Relaxed structures from a DFT study of a free-standing 1.07 nm thick (111) film of NiAl (Pm-3m); 13 atomic layers, both faces Al-terminated, with 7.1 Cl atoms/nm² adsorbed in an ordered layer on the top face

They can include metastable forms, forms that only their symmetry keeps from distorting, and reference structures, such as a clean host or a free molecule. Many lattices were held, and may come from another functional.

A film (7 Al, 1 Cl and 6 Ni atoms), relaxed in PBEsol:
14
Lattice="4.0469 0 0 2.0234 3.5047 0 0 0 24.9" pbc="T T F"
Al 5.937 3.427 7.464
Ni 1.889 1.091 8.321
Al 3.912 2.259 9
Ni 5.935 3.427 9.906
Al 1.887 1.09 10.746
Ni 3.91 2.258 11.526
Al 5.931 3.425 12.373
Ni 1.881 1.086 13.284
Al 3.904 2.254 13.974
Ni 5.926 3.421 14.867
Al 1.88 1.085 15.801
Ni 3.902 2.253 16.303
Al 5.93 3.424 17.371
Cl 5.847 3.375 19.459

A film (7 Al, 1 Cl and 6 Ni atoms), relaxed in PBEsol:
14
Lattice="4.0469 0 0 2.0234 3.5047 0 0 0 24.9" pbc="T T F"
Al 0.082 0.087 7.448
Ni 2.104 1.256 8.305
Al 4.128 2.424 8.982
Ni 0.081 0.088 9.89
Al 2.104 1.259 10.729
Ni 4.128 2.428 11.51
Al 0.082 0.095 12.357
Ni 2.107 1.268 13.265
Al 4.13 2.436 13.958
Ni 0.084 0.103 14.851
Al 2.107 1.269 15.784
Ni 4.131 2.44 16.285
Al 0.083 0.096 17.354
Cl 4.151 0.225 19.441

A film (7 Al, 1 Cl and 6 Ni atoms), relaxed in r2SCAN:
14
Lattice="4.0469 0 0 2.0234 3.5047 0 0 0 24.9" pbc="T T F"
Al 2.082 3.441 7.502
Ni 2.082 1.105 8.347
Al 4.106 2.273 9.023
Ni 2.082 3.441 9.94
Al 2.082 1.105 10.778
Ni 4.106 2.273 11.552
Al 2.082 3.441 12.403
Ni 2.082 1.105 13.321
Al 4.106 2.273 14.002
Ni 2.082 3.441 14.895
Al 2.082 1.105 15.84
Ni 4.106 2.273 16.33
Al 2.082 3.441 17.405
Cl 2.082 3.441 19.488
